Relaxed surfaces of Sr2Pt2Al (Immm)

Miller indices refer to the conventional cell with roughly a = 4.2 Å, b = 5.8 Å, c = 9.6 Å. A slab's termination, or an adsorbate's site, needn't be the most stable one. Unless it was free, the lattice is the bulk crystal's, which may come from another functional.

A (001) slab (3 Al, 6 Pt and 6 Sr atoms), relaxed in PBEsol:
15
Lattice="4.2044 0 0 0 5.752 0 0 0 28.7149" pbc="T T F"
Sr 0 0 7.821
Al 0 2.876 9.537
Pt 2.102 1.447 9.591
Pt 2.102 4.306 9.591
Sr 0 0 11.455
Sr 2.102 2.876 12.485
Al 2.102 0 14.357
Pt 0 1.435 14.357
Pt 0 4.317 14.357
Sr 2.102 2.876 16.23
Sr 0 0 17.26
Pt 2.102 1.447 19.124
Pt 2.102 4.306 19.124
Al 0 2.876 19.178
Sr 0 0 20.894

A (121) slab (6 Al, 12 Pt and 12 Sr atoms), relaxed in PBEsol:
30
Lattice="5.9701 0 0 -0.2383 8.4226 0 0 0 27.8184" pbc="T T F"
Sr 2.284 7.017 7.595
Al 0.83 1.644 8.263
Pt 2.125 3.789 8.313
Sr 5.203 4.77 8.331
Pt 5.311 7.941 8.482
Sr 3.855 1.641 9.864
Pt 3.691 6.888 10.434
Al 2.225 4.857 10.469
Pt 0.732 2.699 10.562
Sr 0.709 8 10.983
Sr 5.282 4.814 12.271
Al 3.721 7.971 12.743
Pt 5.353 1.675 12.78
Pt 2.267 5.872 12.781
Sr 2.352 2.739 13.185
Sr 0.799 7.979 14.633
Pt 4.007 0.62 15.038
Pt 0.884 4.845 15.037
Al 5.4 2.747 15.076
Sr 3.839 5.903 15.547
Sr 2.442 2.717 16.835
Al 0.926 5.861 17.349
Pt 2.419 8.018 17.257
Pt 5.43 3.829 17.384
Sr 5.505 0.654 17.954
Pt 3.81 2.777 19.336
Sr 3.918 5.947 19.487
Pt 1.026 6.928 19.506
Al 2.559 0.651 19.555
Sr 0.867 3.7 20.223

A (112) slab (6 Al, 12 Pt and 12 Sr atoms), relaxed in PBEsol:
30
Lattice="5.9701 0 0 1.2905 7.007 0 0 0 30.6377" pbc="T T F"
Sr 3.675 0.535 7.97
Pt 2.087 3.168 8.156
Al 2.01 5.608 8.496
Sr 5.129 3.787 8.617
Pt 0.703 1.012 9.11
Pt 6.449 5.962 10.448
Sr 2.146 3.255 10.97
Al 5.191 1.418 11.116
Sr 3.608 6.608 11.45
Pt 5.162 3.863 11.833
Pt 3.822 1.741 13.238
Sr 6.626 6.029 13.626
Al 3.757 4.189 13.938
Sr 0.864 2.365 14.256
Pt 3.7 6.635 14.625
Pt 2.318 4.547 16.013
Sr 3.864 1.81 16.382
Al 2.261 6.993 16.7
Sr 5.363 5.153 17.012
Pt 0.906 2.434 17.399
Pt 5.536 0.312 18.804
Sr 2.411 4.574 19.187
Al 5.507 2.757 19.522
Sr 2.582 0.92 19.668
Pt 5.539 5.22 20.189
Pt 4.025 3.163 21.528
Sr 5.569 0.388 22.02
Al 4.008 5.574 22.141
Pt 2.641 1.007 22.482
Sr 1.053 3.639 22.668

A (011) slab (3 Al, 6 Pt and 6 Sr atoms), relaxed in PBEsol:
15
Lattice="4.2044 0 0 2.1022 5.5878 0 0 0 28.2734" pbc="T T F"
Sr 4.204 5.311 7.522
Pt 4.204 2.041 8.195
Al 2.102 2.893 9.184
Pt 4.204 3.724 10.467
Sr 4.204 0.402 10.667
Sr 2.102 2.822 12.631
Pt 4.204 5.176 12.919
Al 4.204 0.333 14.137
Pt 2.102 1.078 15.354
Sr 4.204 3.432 15.643
Sr 4.204 0.265 17.606
Pt 2.102 2.53 17.806
Al 4.204 3.361 19.09
Pt 2.102 4.214 20.079
Sr 2.102 0.944 20.751

A (233) slab (9 Al, 18 Pt and 18 Sr atoms), relaxed in PBEsol:
45
Lattice="8.4259 0 0 3.4845 10.6184 0 0 0 26.4139" pbc="T T F"
Sr 7.881 6.048 7.866
Sr 1.497 2.854 7.957
Pt 6.881 3.087 8.172
Al 4.739 4.286 8.182
Pt 2.655 5.609 8.5
Sr 4.826 1.07 9.096
Sr 10.331 8.603 9.177
Pt 7.132 8.753 9.337
Al 5.09 10.172 9.398
Pt 7.998 1.001 9.658
Pt 3.741 3.726 10.412
Sr 4.94 6.923 10.373
Al 10.097 5.29 10.668
Sr 6.889 3.811 10.863
Pt 8.124 6.79 10.957
Pt 3.937 9.644 11.569
Sr 1.613 2.083 11.792
Al 6.828 0.502 11.856
Sr 7.11 9.616 12.065
Pt 4.755 1.936 12.245
Pt 9.1 4.895 12.939
Sr 10.244 7.904 13.045
Al 7.021 6.342 13.207
Sr 3.798 4.779 13.369
Pt 4.943 7.789 13.475
Pt 5.803 0.129 14.168
Sr 6.933 3.068 14.349
Al 3.73 1.563 14.558
Sr 4.004 10.601 14.622
Pt 1.68 3.04 14.845
Pt 5.919 5.894 15.456
Sr 7.154 8.873 15.55
Al 3.945 7.394 15.746
Sr 9.103 5.761 16.04
Pt 10.301 8.957 16.001
Pt 2.56 1.065 16.756
Al 8.953 2.511 17.016
Pt 6.911 3.931 17.077
Sr 3.711 4.081 17.237
Sr 5.732 0.995 17.318
Pt 2.961 7.075 17.914
Al 9.304 8.398 18.232
Pt 7.162 9.597 18.242
Sr 6.162 6.636 18.548
Sr 4.12 9.83 18.457

A (100) slab (6 Al, 12 Pt and 12 Sr atoms), relaxed in PBEsol:
30
Lattice="5.752 0 0 0 9.5816 0 0 0 25.911" pbc="T T F"
Sr 0 2.671 7.488
Sr 0 6.911 7.488
Al 2.876 4.791 7.812
Pt 1.493 0 7.99
Pt 4.259 0 7.99
Pt 1.356 4.791 9.716
Pt 4.396 4.791 9.716
Sr 2.876 1.891 9.837
Sr 2.876 7.691 9.837
Al 0 0 9.926
Al 2.876 4.791 11.767
Sr 0 2.904 11.893
Sr 0 6.678 11.893
Pt 1.43 0 12.014
Pt 4.322 0 12.014
Pt 1.446 4.791 13.897
Pt 4.306 4.791 13.897
Sr 2.876 1.887 14.018
Sr 2.876 7.694 14.018
Al 0 0 14.144
Al 2.876 4.791 15.985
Sr 0 2.9 16.074
Sr 0 6.681 16.074
Pt 1.52 0 16.195
Pt 4.232 0 16.195
Pt 1.383 4.791 17.921
Pt 4.369 4.791 17.921
Al 0 0 18.099
Sr 2.876 2.12 18.423
Sr 2.876 7.462 18.423

A (132) slab (7 Al, 14 Pt and 14 Sr atoms), relaxed in PBEsol:
35
Lattice="5.9701 0 0 1.2422 11.839 0 0 0 26.0464" pbc="T T F"
Sr 3.623 1.508 7.675
Pt 0.614 0.283 7.952
Sr 2.355 6.944 8.142
Al 6.49 10.089 8.232
Pt 5.303 8.04 8.851
Pt 2.306 3.875 9.397
Sr 5.303 4.95 9.378
Al 0.809 1.869 9.77
Sr 3.596 10.424 9.8
Pt 6.42 11.616 10.274
Pt 3.7 7.411 10.97
Al 2.256 5.387 11.344
Sr 6.68 8.603 11.27
Sr 3.818 2.199 11.517
Pt 0.774 3.322 11.829
Pt 5.086 11.035 12.634
Sr 0.854 0.32 12.874
Al 3.701 8.944 13.023
Sr 5.307 5.728 13.172
Pt 2.316 6.852 13.412
Pt 5.386 2.726 14.217
Sr 2.342 3.849 14.53
Al 3.904 0.662 14.703
Sr 6.693 9.284 14.776
Pt 3.702 10.476 15.076
Pt 0.982 6.271 15.772
Sr 3.806 7.464 16.246
Al 5.351 4.18 16.276
Pt 3.854 2.173 16.65
Sr 0.857 1.098 16.668
Pt 2.099 9.847 17.196
Al 0.912 7.798 17.814
Sr 5.047 10.943 17.905
Pt 5.546 5.765 18.094
Sr 2.537 4.54 18.371

A (231) slab (16 Al, 32 Pt and 32 Sr atoms), relaxed in PBEsol:
80
Lattice="11.9403 0 0 -1.957 13.8482 0 0 0 26.6111" pbc="T T F"
Al 3.567 12.934 7.876
Sr 6.879 4.151 8.005
Sr 0.865 4.097 8.068
Pt 6.865 1.041 8.216
Pt 0.804 0.931 8.314
Sr 9.843 1.733 8.425
Sr 3.794 1.805 8.491
Pt 9.827 4.806 9.068
Pt 3.83 4.851 9.103
Al -0.917 6.946 9.228
Al 5.07 6.962 9.23
Sr 0.378 12.197 9.203
Sr 6.451 12.21 9.314
Pt 0.351 9.025 9.668
Pt 6.355 9.026 9.679
Sr 3.389 9.99 9.746
Sr 9.381 9.987 9.847
Pt 9.362 13.221 10.222
Pt 3.266 13.122 10.304
Al 6.736 1.401 10.558
Al 0.836 1.488 10.592
Pt 8.221 3.431 10.808
Sr 2.106 6.693 10.828
Sr 8.082 6.662 10.802
Pt 2.248 3.516 10.903
Sr 5.22 4.446 11.539
Sr 11.179 4.462 11.547
Pt -1.042 7.609 11.694
Pt 4.948 7.601 11.692
Al 0.452 9.718 11.985
Al 6.464 9.75 11.972
Pt 1.915 11.739 12.225
Pt 7.955 11.789 12.169
Sr 3.819 1.093 12.323
Sr 9.816 1.082 12.259
Sr -1.037 12.714 12.819
Sr 4.937 12.701 12.884
Pt 6.796 2.035 12.956
Pt 0.847 2.078 12.991
Al 8.2 4.106 13.249
Al 2.212 4.181 13.362
Pt 9.565 6.208 13.62
Pt 3.615 6.251 13.655
Sr 3.518 9.434 13.727
Sr 9.492 9.421 13.792
Sr 6.593 7.194 14.288
Sr 0.595 7.205 14.353
Pt 0.499 10.345 14.442
Pt 6.539 10.396 14.386
Al 1.991 12.385 14.639
Al 8.002 12.417 14.626
Pt 5.464 0.686 14.919
Pt 11.454 0.678 14.917
Sr 5.191 3.84 15.072
Sr 11.173 3.825 15.064
Pt 8.164 4.771 15.708
Sr 2.329 1.625 15.809
Sr 8.305 1.593 15.783
Pt 2.191 4.856 15.803
Al 9.576 6.798 16.019
Al 3.676 6.885 16.053
Pt 5.188 9.012 16.307
Pt -0.907 8.914 16.389
Sr -0.926 12.148 16.764
Sr 5.066 12.145 16.865
Pt 2.099 13.109 16.932
Pt 8.104 13.109 16.943
Sr 2.004 9.925 17.297
Al 5.341 1.325 17.381
Al 11.329 1.341 17.383
Sr 8.076 9.938 17.408
Pt 6.582 3.436 17.508
Pt 0.584 3.48 17.543
Sr 6.617 6.482 18.12
Sr 0.569 6.554 18.186
Pt 9.608 7.356 18.297
Pt 3.547 7.246 18.395
Sr 9.547 4.19 18.543
Sr 3.532 4.136 18.606
Al 4.887 9.2 18.736
